Relaxed structures from a DFT study of Ni at the coincidence interface of Ir(111) with Ti-terminated TiN(111)

They can include metastable forms and reference structures, such as a clean host or a free molecule. Learned potentials proposed many of the starting structures, and made any amorphous part.

A slab (Ir96N39NiTi52, net moment 8 μB), relaxed in r2SCAN with the first 42 atoms held:
188
Lattice="10.8748 0 0 -5.4374 9.4178 0 0 0 33.45" pbc="T T F"
N 9.21 0.513 12.511
N 1.273 1.18 12.511
N 4.221 1.892 12.548
N 7.12 2.71 12.548
N -0.82 3.412 12.482
N 2.065 4.091 12.491
N 4.962 4.812 12.548
N -2.931 5.579 12.491
N -0.003 6.277 12.458
N 2.887 7.002 12.482
N 5.82 7.72 12.511
N -2.076 8.417 12.482
N 0.857 9.162 12.491
Ti 2.953 0.66 13.664
Ti 5.983 1.402 13.664
Ti 8.821 2.228 13.664
Ti 0.802 2.857 13.676
Ti 3.657 3.531 13.664
Ti 6.663 4.481 13.664
Ti -1.256 5.127 13.667
Ti 1.619 5.767 13.667
Ti 4.529 6.525 13.664
Ti -3.367 7.29 13.676
Ti -0.372 7.937 13.667
Ti 2.556 8.684 13.676
Ti 5.435 9.417 13.651
Ir -0.034 1.551 15.805
Ir -1.351 3.859 15.848
Ir -0.003 6.277 15.814
Ir 2.764 6.319 15.848
Ir 4.106 8.614 15.805
Ir -4.081 8.667 15.805
Ir -1.423 8.653 15.848
Ir 8.103 1.493 15.865
Ir 2.675 1.649 15.865
Ir 1.406 3.979 15.853
Ir -2.698 6.206 15.853
Ir 5.525 6.271 15.865
Ir 1.283 8.647 15.853
Ir 5.364 1.596 15.988
Ir 6.804 3.847 15.988
Ir 4.135 3.97 15.988
Ni 5.85 7.725 4.771
Ti 2.918 0.717 6.495
Ti 5.852 1.449 6.504
Ti 8.779 2.166 6.503
Ti 0.831 2.885 6.503
Ti 3.766 3.624 6.509
Ti 6.684 4.353 6.5
Ti -1.266 5.074 6.503
Ti 1.681 5.798 6.503
Ti 4.623 6.542 6.494
Ti -3.385 7.253 6.493
Ti -0.43 7.971 6.503
Ti 2.516 8.691 6.494
Ti 5.442 9.383 6.491
N 4.599 0.242 7.611
N 7.525 0.968 7.611
N -0.424 1.699 7.611
N 2.511 2.41 7.609
N 5.435 3.137 7.615
N 8.358 3.862 7.609
N 0.416 4.585 7.601
N 3.337 5.301 7.616
N 6.268 6.032 7.626
N -1.668 6.759 7.611
N 1.253 7.488 7.605
N 4.176 8.211 7.622
N -3.767 8.932 7.622
Ti 9.199 0.495 8.819
Ti 1.249 1.21 8.819
Ti 4.182 1.927 8.824
Ti 7.105 2.663 8.824
Ti -0.844 3.384 8.816
Ti 2.085 4.096 8.815
Ti 5.005 4.82 8.831
Ti -2.927 5.559 8.819
Ti 0 6.277 8.809
Ti 2.922 6.99 8.821
Ti 5.849 7.725 8.835
Ti -2.084 8.447 8.821
Ti 0.842 9.176 8.813
N 10.87 0.002 10.067
N 2.929 0.715 10.064
N 5.856 1.452 10.073
N 8.782 2.183 10.066
N 0.839 2.893 10.06
N 3.761 3.612 10.075
N 6.683 4.347 10.073
N -1.257 5.071 10.055
N 1.67 5.791 10.055
N 4.587 6.515 10.07
N -3.353 7.238 10.063
N -0.417 7.968 10.054
N 2.507 8.7 10.057
Ti 4.613 0.234 11.317
Ti 7.542 0.977 11.311
Ti -0.408 1.694 11.296
Ti 2.51 2.391 11.311
Ti 8.36 3.877 11.317
Ti 0.423 4.585 11.307
Ti 3.33 5.302 11.318
Ti 6.25 6.042 11.311
Ti -1.681 6.753 11.309
Ti 1.249 7.493 11.308
Ti 4.167 8.218 11.296
Ti -3.766 8.919 11.295
Ti 5.435 3.138 11.351
Ir 1.344 0.803 18.115
Ir 9.502 0.763 18.115
Ir 0.006 3.152 18.119
Ir -1.343 5.479 18.135
Ir 1.357 5.517 18.135
Ir -2.714 7.833 18.119
Ir -0.025 7.837 18.136
Ir 2.699 7.848 18.119
Ir 5.457 7.848 18.115
Ir 4.033 0.782 18.156
Ir 6.756 0.759 18.151
Ir 5.434 3.138 18.193
Ir 8.176 3.103 18.156
Ir 2.713 3.184 18.151
Ir 4.094 5.53 18.155
Ir 6.833 5.472 18.151
Ir 8.152 0 20.343
Ir -1.349 2.341 20.345
Ir 1.36 2.354 20.343
Ir 0.008 4.705 20.344
Ir -1.369 7.055 20.345
Ir 1.354 7.072 20.345
Ir 4.08 7.079 20.345
Ir 6.795 7.06 20.343
Ir -2.737 9.412 20.345
Ir 5.435 9.416 20.334
Ir 6.796 2.344 20.364
Ir 4.067 2.356 20.364
Ir -2.708 4.693 20.354
Ir 2.723 4.726 20.354
Ir 5.442 4.714 20.364
Ir -0.021 9.413 20.354
Ir -0.001 1.566 22.577
Ir 2.712 1.566 22.578
Ir 5.434 1.566 22.578
Ir 8.158 1.566 22.578
Ir -1.359 3.921 22.571
Ir 1.357 3.922 22.57
Ir 4.074 3.925 22.578
Ir 6.797 3.923 22.578
Ir -2.721 6.278 22.57
Ir -0.003 6.277 22.564
Ir 2.717 6.28 22.571
Ir 5.435 6.282 22.578
Ir -4.083 8.632 22.577
Ir -1.365 8.631 22.571
Ir 1.358 8.632 22.57
Ir 4.077 8.634 22.577
Ir 1.357 0.782 24.786
Ir 4.075 0.782 24.783
Ir 6.795 0.783 24.783
Ir 9.515 0.783 24.787
Ir 0 3.138 24.782
Ir 2.716 3.139 24.782
Ir 5.435 3.138 24.784
Ir 8.156 3.137 24.783
Ir -1.359 5.491 24.78
Ir 1.357 5.495 24.779
Ir 4.076 5.495 24.783
Ir 6.796 5.493 24.782
Ir -2.721 7.845 24.782
Ir -0.004 7.846 24.779
Ir 2.715 7.848 24.783
Ir 5.435 7.848 24.787
Ir 8.154 0.001 26.956
Ir -1.359 2.353 26.956
Ir 1.36 2.353 26.956
Ir 4.077 2.352 26.954
Ir 6.795 2.353 26.954
Ir 0.001 4.707 26.952
Ir 2.718 4.708 26.953
Ir 5.436 4.707 26.954
Ir 8.155 4.706 26.953
Ir -1.361 7.06 26.952
Ir 1.357 7.063 26.952
Ir 4.076 7.063 26.956
Ir 6.794 7.06 26.956
Ir -2.72 9.415 26.956
Ir -0.003 9.416 26.953
Ir 5.436 9.417 26.958

A slab (Ir96N39NiTi52, net moment 8.1 μB), relaxed in r2SCAN with the first 42 atoms held:
188
Lattice="10.8748 0 0 -5.4374 9.4178 0 0 0 33.45" pbc="T T F"
N 9.21 0.513 12.511
N 1.273 1.18 12.511
N 4.221 1.892 12.548
N 7.12 2.71 12.548
N -0.82 3.412 12.482
N 2.065 4.091 12.491
N 4.962 4.812 12.548
N -2.931 5.579 12.491
N -0.003 6.277 12.458
N 2.887 7.002 12.482
N 5.82 7.72 12.511
N -2.076 8.417 12.482
N 0.857 9.162 12.491
Ti 2.953 0.66 13.664
Ti 5.983 1.402 13.664
Ti 8.821 2.228 13.664
Ti 0.802 2.857 13.676
Ti 3.657 3.531 13.664
Ti 6.663 4.481 13.664
Ti -1.256 5.127 13.667
Ti 1.619 5.767 13.667
Ti 4.529 6.525 13.664
Ti -3.367 7.29 13.676
Ti -0.372 7.937 13.667
Ti 2.556 8.684 13.676
Ti 5.435 9.417 13.651
Ir -0.034 1.551 15.805
Ir -1.351 3.859 15.848
Ir -0.003 6.277 15.814
Ir 2.764 6.319 15.848
Ir 4.106 8.614 15.805
Ir -4.081 8.667 15.805
Ir -1.423 8.653 15.848
Ir 8.103 1.493 15.865
Ir 2.675 1.649 15.865
Ir 1.406 3.979 15.853
Ir -2.698 6.206 15.853
Ir 5.525 6.271 15.865
Ir 1.283 8.647 15.853
Ir 5.364 1.596 15.988
Ir 6.804 3.847 15.988
Ir 4.135 3.97 15.988
Ni 2.51 2.421 4.774
Ti 0.002 0.004 6.489
Ti 2.917 0.756 6.5
Ti 5.845 1.45 6.498
Ti 8.789 2.175 6.502
Ti 0.865 2.886 6.501
Ti 3.74 3.598 6.507
Ti 6.679 4.342 6.508
Ti -1.253 5.061 6.503
Ti 1.674 5.787 6.492
Ti 4.596 6.507 6.503
Ti -3.349 7.252 6.502
Ti -0.432 7.977 6.502
Ti 2.506 8.693 6.495
N 4.605 0.242 7.614
N 7.524 0.971 7.603
N -0.422 1.683 7.609
N 5.441 3.134 7.619
N 8.36 3.864 7.611
N 0.417 4.592 7.609
N 3.34 5.314 7.614
N 6.269 6.034 7.611
N -1.679 6.759 7.606
N 1.251 7.483 7.598
N 4.181 8.21 7.598
N -3.774 8.928 7.609
N 2.51 2.411 7.686
Ti 9.199 0.481 8.811
Ti 1.243 1.192 8.83
Ti 4.201 1.925 8.842
Ti 7.11 2.656 8.823
Ti -0.838 3.381 8.818
Ti 2.083 4.115 8.831
Ti 5.011 4.821 8.827
Ti -2.935 5.556 8.814
Ti -0.002 6.282 8.806
Ti 2.923 7 8.814
Ti 5.846 7.723 8.812
Ti -2.093 8.456 8.818
Ti 0.842 9.178 8.812
N 2.93 0.714 10.07
N 5.862 1.45 10.077
N 8.785 2.179 10.065
N 0.838 2.893 10.064
N 3.765 3.617 10.08
N 6.684 4.345 10.073
N -1.259 5.071 10.052
N 1.669 5.799 10.056
N 4.588 6.516 10.065
N -3.357 7.239 10.057
N -0.421 7.97 10.053
N 2.507 8.7 10.059
N 5.43 9.412 10.064
Ti 4.612 0.23 11.319
Ti 7.542 0.977 11.309
Ti -0.411 1.697 11.297
Ti 2.509 2.392 11.312
Ti 8.359 3.878 11.317
Ti 0.421 4.586 11.311
Ti 3.332 5.302 11.319
Ti 6.251 6.044 11.311
Ti -1.68 6.753 11.308
Ti 1.25 7.491 11.306
Ti 4.169 8.217 11.293
Ti -3.767 8.917 11.298
Ti 5.435 3.139 11.353
Ir 1.344 0.803 18.115
Ir 9.502 0.763 18.115
Ir 0.006 3.152 18.119
Ir -1.342 5.479 18.135
Ir 1.357 5.517 18.135
Ir -2.714 7.833 18.119
Ir -0.025 7.837 18.136
Ir 2.699 7.848 18.118
Ir 5.457 7.848 18.115
Ir 4.033 0.783 18.155
Ir 6.756 0.759 18.152
Ir 5.434 3.138 18.193
Ir 8.176 3.103 18.155
Ir 2.713 3.184 18.151
Ir 4.094 5.53 18.155
Ir 6.833 5.472 18.151
Ir 8.152 0 20.343
Ir -1.349 2.341 20.345
Ir 1.36 2.354 20.343
Ir 0.008 4.705 20.344
Ir -1.369 7.055 20.344
Ir 1.355 7.072 20.344
Ir 4.08 7.079 20.345
Ir 6.795 7.06 20.343
Ir -2.737 9.412 20.345
Ir 5.435 9.417 20.334
Ir 6.797 2.344 20.364
Ir 4.068 2.356 20.364
Ir -2.708 4.693 20.354
Ir 2.723 4.726 20.354
Ir 5.443 4.714 20.364
Ir -0.021 9.413 20.354
Ir -0.001 1.566 22.577
Ir 2.713 1.566 22.578
Ir 5.435 1.566 22.578
Ir 8.159 1.566 22.578
Ir -1.358 3.921 22.57
Ir 1.357 3.922 22.57
Ir 4.074 3.925 22.578
Ir 6.798 3.923 22.578
Ir -2.721 6.278 22.57
Ir -0.002 6.277 22.564
Ir 2.717 6.281 22.571
Ir 5.435 6.282 22.578
Ir -4.083 8.632 22.577
Ir -1.364 8.631 22.571
Ir 1.358 8.632 22.57
Ir 4.078 8.634 22.577
Ir 1.358 0.782 24.786
Ir 4.075 0.782 24.783
Ir 6.795 0.783 24.783
Ir 9.515 0.783 24.787
Ir 0.001 3.138 24.782
Ir 2.717 3.139 24.782
Ir 5.436 3.138 24.784
Ir 8.157 3.137 24.783
Ir -1.359 5.491 24.779
Ir 1.358 5.495 24.779
Ir 4.076 5.495 24.783
Ir 6.796 5.493 24.782
Ir -2.721 7.845 24.782
Ir -0.003 7.846 24.779
Ir 2.716 7.848 24.783
Ir 5.436 7.848 24.787
Ir 8.155 0.001 26.956
Ir -1.359 2.353 26.956
Ir 1.361 2.353 26.956
Ir 4.077 2.352 26.954
Ir 6.796 2.353 26.954
Ir 0.001 4.707 26.952
Ir 2.719 4.708 26.953
Ir 5.437 4.707 26.954
Ir 8.156 4.706 26.953
Ir -1.361 7.06 26.952
Ir 1.358 7.063 26.952
Ir 4.076 7.063 26.955
Ir 6.795 7.06 26.956
Ir -2.719 9.415 26.956
Ir -0.002 9.416 26.953
Ir 5.437 9.417 26.958

A slab (Ir95N39NiTi52, net moment 9.7 μB), relaxed in r2SCAN with the first 42 atoms held:
187
Lattice="10.8748 0 0 -5.4374 9.4178 0 0 0 33.45" pbc="T T F"
N 9.21 0.513 12.511
N 1.273 1.18 12.511
N 4.221 1.892 12.548
N 7.12 2.71 12.548
N -0.82 3.412 12.482
N 2.065 4.091 12.491
N 4.962 4.812 12.548
N -2.931 5.579 12.491
N -0.003 6.277 12.458
N 2.887 7.002 12.482
N 5.82 7.72 12.511
N -2.076 8.417 12.482
N 0.857 9.162 12.491
Ti 2.953 0.66 13.664
Ti 5.983 1.402 13.664
Ti 8.821 2.228 13.664
Ti 0.802 2.857 13.676
Ti 3.657 3.531 13.664
Ti 6.663 4.481 13.664
Ti -1.256 5.127 13.667
Ti 1.619 5.767 13.667
Ti 4.529 6.525 13.664
Ti -3.367 7.29 13.676
Ti -0.372 7.937 13.667
Ti 2.556 8.684 13.676
Ti 5.435 9.417 13.651
Ir -0.034 1.551 15.805
Ir -1.351 3.859 15.848
Ir -0.003 6.277 15.814
Ir 2.764 6.319 15.848
Ir 4.106 8.614 15.805
Ir -4.081 8.667 15.805
Ir -1.423 8.653 15.848
Ir 8.103 1.493 15.865
Ir 2.675 1.649 15.865
Ir 1.406 3.979 15.853
Ir -2.698 6.206 15.853
Ir 5.525 6.271 15.865
Ir 1.283 8.647 15.853
Ir 5.364 1.596 15.988
Ir 6.804 3.847 15.988
Ir 4.135 3.97 15.988
Ti 2.924 0.724 6.503
Ti 5.852 1.449 6.509
Ti 8.779 2.172 6.503
Ti 0.834 2.896 6.502
Ti 3.762 3.62 6.509
Ti 6.687 4.344 6.509
Ti -1.259 5.067 6.503
Ti 1.672 5.795 6.503
Ti 4.598 6.518 6.503
Ti -3.351 7.243 6.502
Ti -0.424 7.969 6.503
Ti 2.506 8.693 6.502
Ti 5.434 9.417 6.5
N 4.599 0.241 7.615
N 7.526 0.968 7.615
N -0.419 1.69 7.61
N 2.51 2.411 7.615
N 5.434 3.138 7.619
N 8.361 3.863 7.615
N 0.416 4.585 7.61
N 3.343 5.31 7.615
N 6.267 6.034 7.615
N -1.678 6.76 7.61
N 1.252 7.486 7.61
N 4.178 8.21 7.61
N -3.768 8.931 7.61
Ti 9.199 0.485 8.817
Ti 1.255 1.204 8.817
Ti 4.185 1.93 8.829
Ti 7.106 2.66 8.829
Ti -0.842 3.381 8.82
Ti 2.087 4.098 8.818
Ti 5.013 4.824 8.829
Ti -2.935 5.556 8.818
Ti -0.003 6.277 8.812
Ti 2.925 6.998 8.82
Ti 5.85 7.725 8.817
Ti -2.091 8.452 8.82
Ti 0.839 9.177 8.818
N 2.929 0.716 10.066
N 5.856 1.452 10.076
N 8.784 2.179 10.066
N 0.84 2.892 10.06
N 3.763 3.615 10.076
N 6.683 4.346 10.075
N -1.259 5.07 10.055
N 1.67 5.793 10.055
N 4.589 6.518 10.066
N -3.356 7.239 10.06
N -0.421 7.968 10.055
N 2.507 8.7 10.06
N 5.434 9.416 10.063
Ti 4.613 0.233 11.319
Ti 7.543 0.978 11.312
Ti -0.409 1.695 11.296
Ti 2.509 2.392 11.312
Ti 8.36 3.878 11.319
Ti 0.423 4.586 11.309
Ti 3.33 5.301 11.319
Ti 6.251 6.044 11.312
Ti -1.68 6.753 11.31
Ti 1.249 7.492 11.309
Ti 4.168 8.217 11.297
Ti -3.768 8.919 11.297
Ti 5.434 3.138 11.352
Ir 1.344 0.803 18.114
Ir 6.756 0.759 18.15
Ir 9.502 0.763 18.114
Ir 0.006 3.151 18.117
Ir 2.713 3.183 18.149
Ir -1.347 5.476 18.141
Ir 1.361 5.514 18.141
Ir 6.833 5.472 18.149
Ir -2.715 7.833 18.117
Ir -0.025 7.842 18.142
Ir 2.7 7.849 18.117
Ir 5.457 7.848 18.113
Ir 4.031 0.782 18.154
Ir 5.434 3.138 18.195
Ir 8.176 3.101 18.154
Ir 4.095 5.531 18.154
Ir 8.151 0 20.341
Ir -1.351 2.341 20.343
Ir 1.36 2.353 20.341
Ir 0.007 4.705 20.34
Ir -1.369 7.054 20.34
Ir 1.353 7.072 20.34
Ir 4.08 7.077 20.343
Ir 6.794 7.059 20.341
Ir -2.737 9.412 20.344
Ir 5.435 9.416 20.332
Ir 6.794 2.345 20.366
Ir 4.07 2.357 20.366
Ir 2.726 4.724 20.358
Ir 5.442 4.71 20.366
Ir 8.163 4.69 20.358
Ir -0.022 9.417 20.358
Ir -0.002 1.565 22.573
Ir 2.721 1.57 22.579
Ir 5.434 1.568 22.588
Ir 8.149 1.57 22.58
Ir -1.359 3.919 22.567
Ir 1.356 3.921 22.566
Ir 4.077 3.923 22.589
Ir 6.795 3.921 22.588
Ir -2.721 6.277 22.567
Ir -0.003 6.276 22.56
Ir 2.717 6.28 22.567
Ir 5.435 6.271 22.579
Ir -4.084 8.632 22.573
Ir -1.365 8.63 22.567
Ir 1.357 8.631 22.566
Ir 4.077 8.634 22.573
Ir 1.357 0.782 24.785
Ir 4.076 0.781 24.778
Ir 6.792 0.782 24.778
Ir 9.514 0.782 24.786
Ir 0 3.136 24.776
Ir 2.718 3.139 24.777
Ni 5.436 3.137 24.753
Ir 8.154 3.138 24.779
Ir -1.357 5.491 24.768
Ir 1.355 5.495 24.767
Ir 4.075 5.493 24.779
Ir 6.796 5.49 24.778
Ir -2.723 7.845 24.776
Ir -0.004 7.842 24.767
Ir 2.716 7.848 24.776
Ir 5.435 7.846 24.785
Ir 5.433 0.003 26.936
Ir 8.149 0.001 26.95
Ir 4.098 2.364 26.902
Ir 6.771 2.366 26.902
Ir 9.513 2.356 26.949
Ir 0 4.707 26.945
Ir 2.723 4.704 26.937
Ir 5.435 4.68 26.902
Ir 8.15 4.702 26.936
Ir -1.362 7.059 26.944
Ir 1.356 7.062 26.944
Ir 4.073 7.058 26.949
Ir 6.794 7.056 26.949
Ir -2.718 9.414 26.95
Ir 1.362 2.354 26.95
Ir 5.435 9.416 26.954

A slab (Ir95N39NiTi52, net moment 9.9 μB), relaxed in r2SCAN with the first 42 atoms held:
187
Lattice="10.8748 0 0 -5.4374 9.4178 0 0 0 33.45" pbc="T T F"
N 9.21 0.513 12.511
N 1.273 1.18 12.511
N 4.221 1.892 12.548
N 7.12 2.71 12.548
N -0.82 3.412 12.482
N 2.065 4.091 12.491
N 4.962 4.812 12.548
N -2.931 5.579 12.491
N -0.003 6.277 12.458
N 2.887 7.002 12.482
N 5.82 7.72 12.511
N -2.076 8.417 12.482
N 0.857 9.162 12.491
Ti 2.953 0.66 13.664
Ti 5.983 1.402 13.664
Ti 8.821 2.228 13.664
Ti 0.802 2.857 13.676
Ti 3.657 3.531 13.664
Ti 6.663 4.481 13.664
Ti -1.256 5.127 13.667
Ti 1.619 5.767 13.667
Ti 4.529 6.525 13.664
Ti -3.367 7.29 13.676
Ti -0.372 7.937 13.667
Ti 2.556 8.684 13.676
Ti 5.435 9.417 13.651
Ir -0.034 1.551 15.805
Ir -1.351 3.859 15.848
Ir -0.003 6.277 15.814
Ir 2.764 6.319 15.848
Ir 4.106 8.614 15.805
Ir -4.081 8.667 15.805
Ir -1.423 8.653 15.848
Ir 8.103 1.493 15.865
Ir 2.675 1.649 15.865
Ir 1.406 3.979 15.853
Ir -2.698 6.206 15.853
Ir 5.525 6.271 15.865
Ir 1.283 8.647 15.853
Ir 5.364 1.596 15.988
Ir 6.804 3.847 15.988
Ir 4.135 3.97 15.988
Ti 2.924 0.724 6.503
Ti 5.852 1.449 6.509
Ti 8.778 2.171 6.503
Ti 0.834 2.896 6.502
Ti 3.762 3.62 6.509
Ti 6.687 4.344 6.509
Ti -1.259 5.067 6.503
Ti 1.672 5.795 6.503
Ti 4.598 6.518 6.503
Ti -3.351 7.243 6.502
Ti -0.424 7.97 6.503
Ti 2.506 8.693 6.502
Ti 5.434 9.417 6.5
N 4.599 0.241 7.615
N 7.526 0.968 7.614
N -0.419 1.69 7.61
N 2.51 2.411 7.615
N 5.434 3.138 7.619
N 8.36 3.863 7.615
N 0.416 4.585 7.61
N 3.343 5.31 7.615
N 6.267 6.034 7.614
N -1.678 6.76 7.61
N 1.252 7.486 7.61
N 4.178 8.21 7.61
N -3.768 8.931 7.61
Ti 9.199 0.485 8.817
Ti 1.255 1.204 8.817
Ti 4.184 1.93 8.829
Ti 7.106 2.66 8.829
Ti -0.842 3.381 8.82
Ti 2.087 4.098 8.818
Ti 5.013 4.824 8.829
Ti -2.935 5.556 8.818
Ti -0.003 6.277 8.812
Ti 2.925 6.998 8.82
Ti 5.85 7.725 8.817
Ti -2.091 8.452 8.82
Ti 0.839 9.177 8.818
N 2.929 0.716 10.066
N 5.856 1.452 10.076
N 8.784 2.179 10.066
N 0.84 2.892 10.06
N 3.763 3.615 10.076
N 6.683 4.346 10.075
N -1.259 5.07 10.054
N 1.67 5.793 10.054
N 4.589 6.518 10.066
N -3.356 7.239 10.06
N -0.421 7.968 10.054
N 2.506 8.7 10.06
N 5.434 9.416 10.063
Ti 4.613 0.233 11.319
Ti 7.543 0.978 11.312
Ti -0.409 1.695 11.296
Ti 2.509 2.392 11.312
Ti 8.36 3.878 11.319
Ti 0.423 4.585 11.309
Ti 3.329 5.301 11.319
Ti 6.251 6.043 11.312
Ti -1.68 6.753 11.309
Ti 1.249 7.491 11.309
Ti 4.168 8.217 11.297
Ti -3.768 8.919 11.297
Ti 5.434 3.138 11.352
Ir 1.344 0.803 18.115
Ir 9.502 0.763 18.114
Ir 0.007 3.152 18.119
Ir -1.342 5.48 18.135
Ir 1.357 5.517 18.142
Ir -2.714 7.832 18.118
Ir -0.025 7.836 18.136
Ir 2.699 7.847 18.119
Ir 5.457 7.848 18.115
Ir 4.033 0.783 18.154
Ir 6.756 0.759 18.15
Ir 5.435 3.138 18.192
Ir 8.176 3.103 18.154
Ir 2.712 3.183 18.151
Ir 4.093 5.53 18.156
Ir 6.834 5.472 18.15
Ir 8.151 0.001 20.34
Ir -1.35 2.34 20.342
Ir 1.359 2.353 20.342
Ir -1.37 7.055 20.343
Ir 4.08 7.078 20.344
Ir 6.795 7.059 20.341
Ir -2.737 9.412 20.344
Ir 5.435 9.416 20.332
Ir 6.796 2.344 20.366
Ir 4.068 2.356 20.361
Ir -2.709 4.692 20.351
Ir 0.006 4.703 20.352
Ir 2.725 4.724 20.361
Ir 5.443 4.713 20.361
Ir 1.354 7.074 20.352
Ir -0.021 9.414 20.351
Ir -0.003 1.565 22.575
Ir 2.714 1.565 22.577
Ir 5.435 1.566 22.579
Ir 8.156 1.566 22.578
Ir -1.356 3.922 22.566
Ir 1.356 3.918 22.576
Ir 4.071 3.926 22.574
Ir 6.797 3.921 22.578
Ir -2.722 6.276 22.568
Ir -0.006 6.279 22.57
Ir 2.719 6.282 22.577
Ir 5.436 6.28 22.576
Ir -4.083 8.632 22.576
Ir -1.364 8.632 22.569
Ir 1.358 8.629 22.566
Ir 4.077 8.634 22.575
Ir 1.357 0.783 24.782
Ir 4.084 0.787 24.785
Ir 6.795 0.797 24.791
Ir 9.506 0.788 24.789
Ir -0.005 3.139 24.779
Ir 2.72 3.141 24.778
Ir 5.447 3.131 24.791
Ir 8.144 3.129 24.79
Ir -1.36 5.485 24.775
Ir 1.357 5.494 24.782
Ir 4.076 5.49 24.779
Ir 6.796 5.481 24.785
Ir -2.72 7.843 24.778
Ir 0 7.848 24.775
Ir 5.434 7.848 24.782
Ir 2.71 7.851 24.779
Ir -1.354 2.349 26.943
Ir 4.071 2.348 26.943
Ir 5.436 4.715 26.942
Ir 8.153 4.711 26.942
Ir -1.362 7.06 26.948
Ir -0.008 9.414 26.941
Ir 2.723 9.415 26.944
Ir 2.722 0 26.953
Ir 10.871 -0.001 26.956
Ir 1.361 2.352 26.952
Ni 6.796 2.353 26.963
Ir -0.007 4.703 26.951
Ir 2.724 4.705 26.951
Ir 1.357 7.07 26.95
Ir 4.075 7.063 26.952
Ir 6.794 7.056 26.953
